Relaxed structures from a DFT study of these cases:
- the reaction Ru(tmm)(CO)3 → Ru(tmm)(CO)2* + CO* (Ru(tmm)(CO)3 = tricarbonyl(trimethylenemethane)ruthenium) at a full inhibitor layer of pyridine (bound by pyridine → C5H4N* + ½ H2; 4.7 per nm²), less one molecule per cell, on bare Cu(111)
- tricarbonyl(trimethylenemethane)ruthenium adsorbed on a full inhibitor layer of pyridine (bound by pyridine → C5H4N* + ½ H2; 4.7 per nm²), less one molecule per cell, on bare Cu(111)
- the reaction [C5H4N]* + Ru(tmm)(CO)3 → [C5H4N]Ru(tmm)(CO)2* + CO (Ru(tmm)(CO)3 = tricarbonyl(trimethylenemethane)ruthenium) at a full inhibitor layer of pyridine (bound by pyridine → C5H4N* + ½ H2; 4.7 per nm²), less one molecule per cell, on bare Cu(111)
- the reaction [C5H4N]* + Ru(tmm)(CO)3 → [C5H4N]Ru(tmm)(CO)2* + CO (Ru(tmm)(CO)3 = tricarbonyl(trimethylenemethane)ruthenium) at a full inhibitor layer of pyridine (bound by pyridine → C5H4N* + ½ H2; 4.7 per nm²) on bare Cu(111)
- tricarbonyl(trimethylenemethane)ruthenium adsorbed on a full inhibitor layer of pyridine (bound by pyridine → C5H4N* + ½ H2; 4.7 per nm²) on bare Cu(111)
- the reaction Ru(tmm)(CO)3 → Ru(tmm)(CO)2* + CO* (Ru(tmm)(CO)3 = tricarbonyl(trimethylenemethane)ruthenium) at a full inhibitor layer of pyridine (bound by pyridine → C5H4N* + ½ H2; 4.7 per nm²) on bare Cu(111)

They can include metastable forms and reference structures, such as a clean host or a free molecule. Learned potentials proposed many of the starting structures, and made any amorphous part.

A slab (C37Cu108H30N6O3Ru), relaxed in r2SCAN+rVV10 with the first 54 atoms held:
185
Lattice="13.0813 0 0 -6.5407 11.3288 0 0 0 30" pbc="T T F"
Cu 2.907 0 6
Cu 7.267 0 6
Cu 11.628 0 6
Cu 0.727 1.259 6
Cu 5.087 1.259 6
Cu 9.448 1.259 6
Cu -1.454 2.518 6
Cu 2.907 2.518 6
Cu 7.267 2.518 6
Cu 0.727 3.776 6
Cu 5.087 3.776 6
Cu 9.448 3.776 6
Cu -1.454 5.035 6
Cu 2.907 5.035 6
Cu 7.267 5.035 6
Cu -3.634 6.294 6
Cu 0.727 6.294 6
Cu 5.087 6.294 6
Cu -1.454 7.553 6
Cu 2.907 7.553 6
Cu 7.267 7.553 6
Cu -3.634 8.811 6
Cu 0.727 8.811 6
Cu 5.087 8.811 6
Cu -5.814 10.07 6
Cu -1.453 10.07 6
Cu 2.907 10.07 6
Cu 1.454 0 8.056
Cu 5.814 0 8.056
Cu 10.174 0 8.056
Cu -0.727 1.259 8.056
Cu 3.634 1.259 8.056
Cu 7.994 1.259 8.056
Cu 1.454 2.518 8.056
Cu 5.814 2.518 8.056
Cu 10.174 2.518 8.056
Cu -0.727 3.776 8.056
Cu 3.634 3.776 8.056
Cu 7.994 3.776 8.056
Cu -2.907 5.035 8.056
Cu 1.454 5.035 8.056
Cu 5.814 5.035 8.056
Cu -0.727 6.294 8.056
Cu 3.634 6.294 8.056
Cu 7.994 6.294 8.056
Cu -2.907 7.553 8.056
Cu 1.454 7.553 8.056
Cu 5.814 7.553 8.056
Cu -5.087 8.811 8.056
Cu -0.727 8.811 8.056
Cu 3.634 8.811 8.056
Cu -2.907 10.07 8.056
Cu 1.454 10.07 8.056
Cu 5.814 10.07 8.056
Cu 0.005 0.014 10.092
Cu 8.704 0.014 10.082
Cu 2.172 1.244 10.055
Cu 6.517 1.249 10.124
Cu 10.887 1.257 10.129
Cu 2.173 3.758 10.133
Cu 10.868 3.77 10.058
Cu 0.002 5.01 10.085
Cu 4.364 4.997 10.096
Cu -2.209 6.32 10.118
Cu 2.199 6.285 10.09
Cu 6.522 6.262 10.126
Cu 8.718 7.521 10.058
Cu 0 7.564 10.099
Cu 4.363 7.557 10.094
Cu -2.167 8.802 10.102
Cu 2.161 8.785 10.051
Cu 6.552 8.786 10.082
Cu -4.379 10.051 10.068
Cu 4.396 10.066 10.069
Cu -2.138 11.297 10.136
Cu -0.026 2.522 10.155
Cu 4.346 2.472 10.172
Cu 8.687 2.517 10.162
Cu 6.516 3.75 10.17
Cu 8.703 5.011 10.174
Cu 0.009 10.033 10.154
Cu -1.483 5.078 12.018
Cu -3.626 8.801 12.046
Cu 2.966 10.068 11.981
Cu -3.639 11.255 12.029
Cu 11.676 0.048 12.139
Cu 2.857 5.071 12.131
Cu 0.739 6.34 12.052
Cu 5.06 6.312 12.132
Cu 7.334 7.524 12.093
Cu 5.165 8.755 12.118
Cu -5.77 10.069 12.117
Cu 0.704 11.28 12.12
Cu 9.393 1.142 12.157
Cu 0.732 1.257 12.169
Cu 2.813 2.415 12.169
Cu 7.213 2.456 12.232
Cu -1.487 2.616 12.173
Cu 4.964 3.693 12.215
Cu 9.492 3.782 12.227
Cu 0.662 3.906 12.229
Cu 7.184 4.949 12.202
Cu -3.622 6.346 12.228
Cu -1.39 7.554 12.196
Cu 2.924 7.551 12.168
Cu 4.992 1.128 12.273
Cu -1.429 9.973 12.305
Cu 0.825 8.82 12.376
C 2.489 9.011 13.518
C 1.562 2.125 13.828
C 10.362 2.866 13.88
N 4.178 4.464 13.944
C 4.261 5.833 13.853
N 5.911 9.343 13.89
C 5.744 10.699 13.86
N 9.859 1.6 14.002
H -0.463 5.832 14.004
C 8.557 6.415 13.982
C 6.648 2.052 14.055
N 0.983 3.332 14.128
N 7.511 5.544 14.071
N 5.522 1.304 14.205
C -2.207 9.53 14.424
H -2.105 6.292 14.649
C -1.053 6.511 14.62
Ru -0.544 8.701 14.643
O 2.895 9.224 14.609
H 2.303 0.31 14.662
O -3.278 9.892 14.745
C 1.907 1.285 14.892
H 1.536 6.714 14.866
H 6.397 7.637 14.928
H -1.991 4.531 15.015
C 4.087 6.568 15.032
H 4.111 7.641 14.989
C 6.232 8.698 15.019
C 12.385 0.06 15.071
H 12.287 1.136 15.067
H 3.803 2.805 15.086
H 8.161 3.123 15.117
C 10.687 3.536 15.068
C 3.91 3.872 15.117
H -3.324 7.751 15.13
C 9.708 1.005 15.179
C 7.277 2.514 15.217
H 6.094 4.605 15.215
C 6.931 5.276 15.243
C 8.979 7.018 15.175
H 2.803 11.32 15.162
C 5.047 1.007 15.422
C 0.759 3.691 15.39
H 4.163 0.396 15.459
C 0.386 10.057 15.538
H 0.303 4.657 15.55
C 0.98 7.286 15.598
C -0.39 6.99 15.805
C 1.697 1.662 16.212
C 6.293 9.346 16.237
C 10.496 2.942 16.312
C 3.8 4.57 16.304
C 3.898 5.953 16.256
O 0.991 10.623 16.343
C 6.062 10.715 16.261
C 10.007 1.649 16.374
C 7.385 5.785 16.448
C 8.442 6.678 16.406
H 1.552 7.776 16.374
C 6.763 2.253 16.476
C 1.099 2.882 16.47
C 5.622 1.477 16.586
C -1.109 7.895 16.638
H -2.172 7.772 16.777
H 1.976 0.992 17.019
H 6.514 8.783 17.135
H 10.74 3.492 17.216
H 3.635 4.031 17.227
H 3.814 6.552 17.158
H 6.083 11.261 17.198
H 9.846 1.132 17.312
H 8.823 7.132 17.316
H 7.26 2.646 17.358
H 6.895 5.499 17.37
H 5.192 1.214 17.545
H 0.899 3.226 17.477
H -0.577 8.371 17.455

A slab (C37Cu108H30N6O3Ru), relaxed in r2SCAN+rVV10 with the first 54 atoms held:
185
Lattice="13.0813 0 0 -6.5407 11.3288 0 0 0 30" pbc="T T F"
Cu 2.907 0 6
Cu 7.267 0 6
Cu 11.628 0 6
Cu 0.727 1.259 6
Cu 5.087 1.259 6
Cu 9.448 1.259 6
Cu -1.454 2.518 6
Cu 2.907 2.518 6
Cu 7.267 2.518 6
Cu 0.727 3.776 6
Cu 5.087 3.776 6
Cu 9.448 3.776 6
Cu -1.454 5.035 6
Cu 2.907 5.035 6
Cu 7.267 5.035 6
Cu -3.634 6.294 6
Cu 0.727 6.294 6
Cu 5.087 6.294 6
Cu -1.454 7.553 6
Cu 2.907 7.553 6
Cu 7.267 7.553 6
Cu -3.634 8.811 6
Cu 0.727 8.811 6
Cu 5.087 8.811 6
Cu -5.814 10.07 6
Cu -1.453 10.07 6
Cu 2.907 10.07 6
Cu 1.454 0 8.056
Cu 5.814 0 8.056
Cu 10.174 0 8.056
Cu -0.727 1.259 8.056
Cu 3.634 1.259 8.056
Cu 7.994 1.259 8.056
Cu 1.454 2.518 8.056
Cu 5.814 2.518 8.056
Cu 10.174 2.518 8.056
Cu -0.727 3.776 8.056
Cu 3.634 3.776 8.056
Cu 7.994 3.776 8.056
Cu -2.907 5.035 8.056
Cu 1.454 5.035 8.056
Cu 5.814 5.035 8.056
Cu -0.727 6.294 8.056
Cu 3.634 6.294 8.056
Cu 7.994 6.294 8.056
Cu -2.907 7.553 8.056
Cu 1.454 7.553 8.056
Cu 5.814 7.553 8.056
Cu -5.087 8.811 8.056
Cu -0.727 8.811 8.056
Cu 3.634 8.811 8.056
Cu -2.907 10.07 8.056
Cu 1.454 10.07 8.056
Cu 5.814 10.07 8.056
Cu 10.883 3.765 10.039
Cu 4.353 7.55 10.045
Cu 2.135 1.237 10.094
Cu 6.515 1.242 10.148
Cu 10.863 1.259 10.128
Cu 2.17 3.753 10.141
Cu 6.544 3.763 10.115
Cu 0.021 5.004 10.075
Cu 4.365 5.003 10.106
Cu 8.711 5.028 10.135
Cu -2.189 6.322 10.089
Cu 2.22 6.264 10.11
Cu 6.532 6.271 10.095
Cu 0.006 7.547 10.067
Cu 8.722 7.532 10.051
Cu -2.157 8.806 10.097
Cu 2.198 8.786 10.129
Cu 6.553 8.79 10.071
Cu -4.375 10.046 10.07
Cu 0.003 10.053 10.117
Cu 4.358 10.099 10.095
Cu -6.536 11.326 10.13
Cu -2.151 11.312 10.144
Cu 8.701 0.002 10.156
Cu -0.021 2.501 10.185
Cu 4.324 2.466 10.156
Cu 8.688 2.504 10.151
Cu -1.464 5.088 11.987
Cu 0.777 6.319 12.033
Cu -3.603 8.773 12.047
Cu 5.129 8.813 12.017
Cu -3.666 11.252 12.034
Cu 5.048 3.72 12.108
Cu 9.453 3.823 12.128
Cu 5.102 6.354 12.086
Cu 7.313 7.519 12.086
Cu 7.322 9.949 12.13
Cu 2.946 10.041 12.135
Cu 11.644 0.084 12.157
Cu 2.785 2.405 12.197
Cu 7.198 2.498 12.2
Cu 11.527 2.613 12.156
Cu 0.619 3.883 12.232
Cu 2.898 4.915 12.184
Cu 7.196 5.004 12.183
Cu -3.555 6.356 12.16
Cu 2.986 7.511 12.22
Cu -1.362 7.559 12.186
Cu 0.792 8.784 12.155
Cu 0.66 11.245 12.18
Cu 4.971 1.17 12.3
Cu 9.335 1.184 12.268
Cu -1.471 10.007 12.259
Cu 0.659 1.238 12.364
C 10.307 3.035 13.791
C 4.058 6.607 13.81
C 12.699 0.139 13.907
C 1.654 2.296 13.907
C 8.709 6.555 13.913
C 3.202 10.039 13.918
C 6.481 2.424 14.01
N 3.569 5.342 14.029
N 7.529 5.867 13.975
H -0.048 6.103 14.043
N 6.771 10.248 13.987
N 9.703 1.863 14.145
N 5.408 1.615 14.228
N 0.95 3.442 14.166
C -2.107 9.717 14.361
H -1.902 4.823 14.519
Ru -0.372 9.011 14.523
C -0.662 6.773 14.642
H 2.532 0.578 14.79
C 10.694 3.911 14.811
H -1.687 6.47 14.758
H 1.898 7.251 14.787
H 4.921 8.312 14.779
O -3.161 10.05 14.759
C 4.465 7.347 14.928
C 2.08 1.532 14.999
H 7.974 3.61 14.966
O 3.402 10.036 15.05
C 12.31 0.735 15.113
H 11.946 1.747 15.095
C 7.098 3.003 15.123
H 5.936 5.201 15.077
C 6.87 5.735 15.13
C -3.872 7.085 15.109
H -2.99 7.695 15.07
H 7.463 8.669 15.095
C 6.951 9.618 15.147
H 3.268 3.77 15.317
C 3.531 4.816 15.253
C 9.512 1.568 15.428
C 0.693 3.82 15.418
C 0.374 10.465 15.411
C 4.969 1.386 15.469
H 0.137 4.738 15.548
C 1.314 7.812 15.499
H 4.196 0.65 15.582
H 9.038 0.633 15.647
C -0.01 7.386 15.766
C 10.479 3.622 16.151
C 4.274 6.867 16.215
H 1.857 8.387 16.237
C 12.443 0.072 16.319
C 1.847 1.935 16.304
C 7.377 6.179 16.34
C 8.587 6.856 16.326
C 6.503 10.148 16.345
O 0.81 11.078 16.292
C 6.594 2.836 16.402
C 3.822 5.566 16.387
C 9.881 2.415 16.468
C 1.129 3.1 16.524
C 5.499 2.013 16.583
C -0.815 8.241 16.569
H -1.858 8.002 16.726
H -2.3 4.327 16.92
H 2.188 1.324 17.134
H 4.526 7.489 17.068
H 12.106 0.544 17.236
H 7.072 3.326 17.244
H -4.063 7.24 17.246
H 6.823 6.003 17.253
H 6.642 9.593 17.266
H 3.715 5.118 17.367
H -0.341 8.82 17.353
H 9.68 2.116 17.49
H 0.903 3.46 17.52
H 5.09 1.803 17.564

A slab (C30Cu108H24N6), relaxed in r2SCAN+rVV10 with the first 54 atoms held:
168
Lattice="13.0813 0 0 -6.5407 11.3288 0 0 0 25" pbc="T T F"
Cu 2.907 0 6
Cu 7.267 0 6
Cu 11.628 0 6
Cu 0.727 1.259 6
Cu 5.087 1.259 6
Cu 9.448 1.259 6
Cu -1.454 2.518 6
Cu 2.907 2.518 6
Cu 7.267 2.518 6
Cu 0.727 3.776 6
Cu 5.087 3.776 6
Cu 9.448 3.776 6
Cu -1.454 5.035 6
Cu 2.907 5.035 6
Cu 7.267 5.035 6
Cu -3.634 6.294 6
Cu 0.727 6.294 6
Cu 5.087 6.294 6
Cu -1.454 7.553 6
Cu 2.907 7.553 6
Cu 7.267 7.553 6
Cu -3.634 8.811 6
Cu 0.727 8.811 6
Cu 5.087 8.811 6
Cu -5.814 10.07 6
Cu -1.453 10.07 6
Cu 2.907 10.07 6
Cu 1.454 0 8.056
Cu 5.814 0 8.056
Cu 10.174 0 8.056
Cu -0.727 1.259 8.056
Cu 3.634 1.259 8.056
Cu 7.994 1.259 8.056
Cu 1.454 2.518 8.056
Cu 5.814 2.518 8.056
Cu 10.174 2.518 8.056
Cu -0.727 3.776 8.056
Cu 3.634 3.776 8.056
Cu 7.994 3.776 8.056
Cu -2.907 5.035 8.056
Cu 1.454 5.035 8.056
Cu 5.814 5.035 8.056
Cu -0.727 6.294 8.056
Cu 3.634 6.294 8.056
Cu 7.994 6.294 8.056
Cu -2.907 7.553 8.056
Cu 1.454 7.553 8.056
Cu 5.814 7.553 8.056
Cu -5.087 8.811 8.056
Cu -0.727 8.811 8.056
Cu 3.634 8.811 8.056
Cu -2.907 10.07 8.056
Cu 1.454 10.07 8.056
Cu 5.814 10.07 8.056
Cu 6.53 3.764 10.05
Cu 4.366 -0.001 10.096
Cu 8.713 0.016 10.087
Cu 2.145 1.229 10.104
Cu 6.525 1.263 10.116
Cu 10.877 1.254 10.126
Cu 8.706 2.521 10.136
Cu 10.897 3.769 10.068
Cu 0.016 5.007 10.093
Cu 4.354 4.994 10.138
Cu 8.736 5.033 10.12
Cu -2.195 6.291 10.075
Cu 2.202 6.271 10.127
Cu 6.508 6.297 10.096
Cu 0.003 7.541 10.068
Cu 4.341 7.548 10.066
Cu 8.69 7.537 10.113
Cu -2.203 8.794 10.082
Cu 2.182 8.793 10.088
Cu 6.539 8.796 10.131
Cu -4.378 10.019 10.115
Cu -0.007 10.056 10.063
Cu 4.364 10.093 10.101
Cu -6.527 11.316 10.14
Cu -0.001 2.496 10.157
Cu 4.329 2.487 10.164
Cu 2.174 3.763 10.162
Cu 7.251 5.037 12.037
Cu 7.227 2.569 12.144
Cu 11.548 2.574 12.111
Cu -1.456 5.087 12.076
Cu 0.735 6.333 12.095
Cu 5.031 6.317 12.115
Cu -1.382 7.536 12.098
Cu 0.726 8.81 12.118
Cu 5.052 8.837 12.076
Cu -1.435 9.992 12.104
Cu 2.894 10.087 12.09
Cu -3.618 11.215 12.065
Cu 0.699 11.255 12.077
Cu 11.626 0.04 12.191
Cu 5.048 1.093 12.209
Cu 9.343 1.192 12.188
Cu 2.851 2.39 12.187
Cu 5.122 3.746 12.191
Cu 0.622 3.877 12.205
Cu 9.467 3.852 12.186
Cu 2.918 4.951 12.224
Cu -3.574 6.323 12.167
Cu 7.159 7.48 12.2
Cu 2.894 7.632 12.167
Cu -3.55 8.736 12.227
Cu -5.744 9.96 12.196
Cu 0.691 1.239 12.318
C 5.984 2.897 13.836
C 12.645 0.178 13.907
C 1.825 2.297 13.907
C 3.517 7.031 13.899
C -3.849 7.589 13.858
C 9.659 3.121 13.972
N 7.904 7.284 14.037
N 5.518 1.628 14.057
N 9.218 1.831 14.067
N 1 3.379 14.075
N 3.383 5.677 14.057
N 6.987 10.473 14.085
H 6.831 4.619 14.794
H 2.932 0.784 14.945
H 11.513 1.68 14.933
H -1.966 7.814 14.871
H 3.954 8.883 14.9
C 6.417 3.632 14.952
C -3.014 7.562 14.997
C 3.831 7.812 15.026
C 12.134 0.806 15.053
C 2.305 1.659 15.062
H -2.726 4.808 15.097
H 8.677 0.206 15.206
C 9.033 1.231 15.245
C 9.98 3.794 15.161
C 3.575 5.1 15.249
C 7.414 6.944 15.234
H 5.146 0.058 15.33
C 5.484 1.089 15.275
C 0.651 3.822 15.281
H 3.505 4.02 15.273
H -0.011 4.682 15.3
H 6.351 6.737 15.271
C -5.714 10.09 15.303
H -4.93 9.348 15.353
C 6.321 3.107 16.231
C -3.52 7.219 16.242
C 12.425 0.324 16.319
C 1.976 2.132 16.324
C 3.971 7.222 16.273
C 5.849 1.809 16.403
C 9.298 1.879 16.441
C 1.127 3.228 16.442
C 9.793 3.179 16.392
C 3.85 5.839 16.389
C 8.211 6.89 16.365
C 6.8 10.617 16.453
H 6.635 3.696 17.086
H -2.869 7.202 17.11
H 4.192 7.831 17.144
H 11.979 0.787 17.193
H 2.366 1.642 17.21
H 10.027 3.712 17.309
H 3.974 5.332 17.338
H 7.777 6.614 17.319
H 5.786 1.352 17.383
H 9.123 1.371 17.382
H 0.841 3.623 17.409
H 7.102 10.241 17.423

A slab (C37Cu108H30N6O3Ru), relaxed in r2SCAN+rVV10 with the first 54 atoms held:
185
Lattice="13.0813 0 0 -6.5407 11.3288 0 0 0 30" pbc="T T F"
Cu 2.907 0 6
Cu 7.267 0 6
Cu 11.628 0 6
Cu 0.727 1.259 6
Cu 5.087 1.259 6
Cu 9.448 1.259 6
Cu -1.454 2.518 6
Cu 2.907 2.518 6
Cu 7.267 2.518 6
Cu 0.727 3.776 6
Cu 5.087 3.776 6
Cu 9.448 3.776 6
Cu -1.454 5.035 6
Cu 2.907 5.035 6
Cu 7.267 5.035 6
Cu -3.634 6.294 6
Cu 0.727 6.294 6
Cu 5.087 6.294 6
Cu -1.454 7.553 6
Cu 2.907 7.553 6
Cu 7.267 7.553 6
Cu -3.634 8.811 6
Cu 0.727 8.811 6
Cu 5.087 8.811 6
Cu -5.814 10.07 6
Cu -1.453 10.07 6
Cu 2.907 10.07 6
Cu 1.454 0 8.056
Cu 5.814 0 8.056
Cu 10.174 0 8.056
Cu -0.727 1.259 8.056
Cu 3.634 1.259 8.056
Cu 7.994 1.259 8.056
Cu 1.454 2.518 8.056
Cu 5.814 2.518 8.056
Cu 10.174 2.518 8.056
Cu -0.727 3.776 8.056
Cu 3.634 3.776 8.056
Cu 7.994 3.776 8.056
Cu -2.907 5.035 8.056
Cu 1.454 5.035 8.056
Cu 5.814 5.035 8.056
Cu -0.727 6.294 8.056
Cu 3.634 6.294 8.056
Cu 7.994 6.294 8.056
Cu -2.907 7.553 8.056
Cu 1.454 7.553 8.056
Cu 5.814 7.553 8.056
Cu -5.087 8.811 8.056
Cu -0.727 8.811 8.056
Cu 3.634 8.811 8.056
Cu -2.907 10.07 8.056
Cu 1.454 10.07 8.056
Cu 5.814 10.07 8.056
Cu 2.169 1.25 10.044
Cu 8.711 7.525 10.045
Cu 8.701 -0.001 10.116
Cu 13.076 0.005 10.087
Cu 10.898 1.24 10.114
Cu 6.55 1.254 10.052
Cu -0.007 2.517 10.134
Cu 4.347 2.498 10.134
Cu 8.746 2.507 10.111
Cu 6.517 3.782 10.133
Cu 10.882 3.793 10.119
Cu 4.358 5.01 10.091
Cu -2.209 6.278 10.109
Cu 2.174 6.27 10.084
Cu -0.001 7.526 10.077
Cu 4.374 7.549 10.108
Cu -2.169 8.816 10.112
Cu 2.175 8.797 10.061
Cu 6.53 8.784 10.129
Cu -4.399 10.052 10.066
Cu -0.027 10.076 10.123
Cu 4.373 10.054 10.112
Cu -2.165 11.321 10.091
Cu 2.165 3.765 10.151
Cu -0.009 5.001 10.151
Cu 8.709 4.999 10.178
Cu 6.524 6.272 10.153
Cu 7.282 2.498 12.042
Cu -3.657 8.828 12.05
Cu -3.636 11.279 12.017
Cu 11.67 0.023 12.146
Cu 9.44 1.13 12.141
Cu 0.762 1.235 12.146
Cu 5.144 1.233 12.126
Cu -1.456 2.56 12.102
Cu 2.889 5.065 12.129
Cu 0.744 6.314 12.131
Cu -1.453 7.569 12.086
Cu 2.875 7.575 12.08
Cu 0.73 8.826 12.07
Cu 2.884 10.01 12.083
Cu -5.795 10.079 12.13
Cu 7.232 0 12.202
Cu 2.886 2.409 12.152
Cu 5.036 3.669 12.199
Cu 7.205 4.933 12.234
Cu -1.475 5.107 12.206
Cu 5.02 6.288 12.164
Cu -3.647 6.358 12.161
Cu 7.324 7.544 12.156
Cu 5.095 8.74 12.21
Cu 9.481 3.741 12.295
Cu 0.699 3.816 12.291
Cu -1.536 10.016 12.288
C 6.094 0.548 13.847
C 1.76 1.945 13.809
C 8.286 6.734 13.829
C 4.339 5.621 13.885
C 5.656 10.715 13.905
N 9.581 1.55 14.038
N 4.482 4.267 14.02
N 5.696 9.354 14.023
C 9.746 2.904 14.075
N 7.564 5.598 14.089
N 1.064 3.056 14.213
C -1.254 5.699 14.18
N -1.304 10.861 14.175
H 1.851 7.23 14.404
H 0.141 8.831 14.353
H 2.753 0.163 14.464
H -1.044 4.68 14.487
H -2.24 6.031 14.489
C -0.23 6.686 14.453
H 7.227 2.197 14.636
H -1.61 8.332 14.579
H 1.564 5.441 14.671
C 1.16 6.441 14.676
C -0.566 8.062 14.66
H -3.773 8.392 14.722
C 2.234 1.058 14.789
C 6.583 1.361 14.884
H 3.882 7.427 14.944
C 8.76 7.477 14.923
H 12.294 1.23 14.994
C 4.041 6.361 15.038
H 2.811 11.063 14.986
C 12.334 0.15 15.068
C 9.503 0.799 15.138
H 4.361 2.582 15.191
C 4.29 3.659 15.197
H 6.029 7.69 15.188
C 5.943 8.766 15.199
C 9.865 3.489 15.344
C 7.305 5.214 15.337
H 9.994 4.556 15.438
C -1.672 10.661 15.442
C 0.837 3.267 15.516
H 6.725 4.306 15.452
H -2.39 9.87 15.628
H 0.27 4.15 15.787
C 2.031 1.298 16.138
C 6.254 1.108 16.207
C 8.515 7.07 16.228
C 3.924 5.751 16.276
C 5.948 10.871 16.304
C 9.603 1.349 16.405
C 4.031 4.367 16.357
C 7.76 5.924 16.441
C 6.053 9.489 16.373
C 5.373 0.076 16.498
C 1.311 2.423 16.511
C 9.795 2.719 16.502
Ru 0.178 7.213 16.562
H 2.412 0.608 16.884
C 1.456 8.566 16.901
H 6.669 1.722 17
H -4.186 7.644 17.065
H 12.544 0.145 17.204
H 3.711 6.343 17.16
O 2.206 9.399 17.185
H 9.532 0.707 17.275
H 3.897 3.842 17.294
H 6.214 8.973 17.311
H 7.532 5.571 17.44
H 1.114 2.665 17.547
H 9.882 3.197 17.472
H -1.463 11.167 17.512
C -1.271 7.827 17.605
C 0.705 5.844 17.769
O -2.129 8.31 18.218
O 1.07 5.042 18.52
